Relaxed surfaces of Ga3SeTe2 (Cmcm)

Miller indices refer to the conventional cell with roughly a = 11.9 Å, b = 6.9 Å, c = 16.8 Å. A slab's termination, or an adsorbate's site, needn't be the most stable one. Unless it was free, the lattice is the bulk crystal's, which may come from another functional.

A (001) slab (12 Ga, 4 Se and 8 Te atoms), relaxed in r2SCAN+rVV10:
24
Lattice="6.863 0 0 3.4315 5.9457 0 0 0 27.5699" pbc="T T F"
Te 5.691 1.983 7.122
Te 9.122 3.963 7.122
Se 2.256 0 7.208
Ga 4.431 0 8.37
Ga 1.172 1.883 8.376
Ga 4.604 4.063 8.376
Ga 4.429 0 10.797
Ga 1.172 1.882 10.805
Ga 4.604 4.063 10.805
Se 2.261 0 11.976
Te 5.687 1.977 12.054
Te 9.119 3.969 12.054
Te 1.176 1.977 15.516
Te 4.608 3.969 15.516
Se 4.602 0 15.594
Ga 2.434 0 16.773
Ga 5.691 1.882 16.764
Ga 9.122 4.063 16.764
Ga 2.432 0 19.199
Ga 5.691 1.883 19.194
Ga 9.122 4.063 19.194
Se 4.607 0 20.362
Te 1.172 1.983 20.448
Te 4.604 3.963 20.448
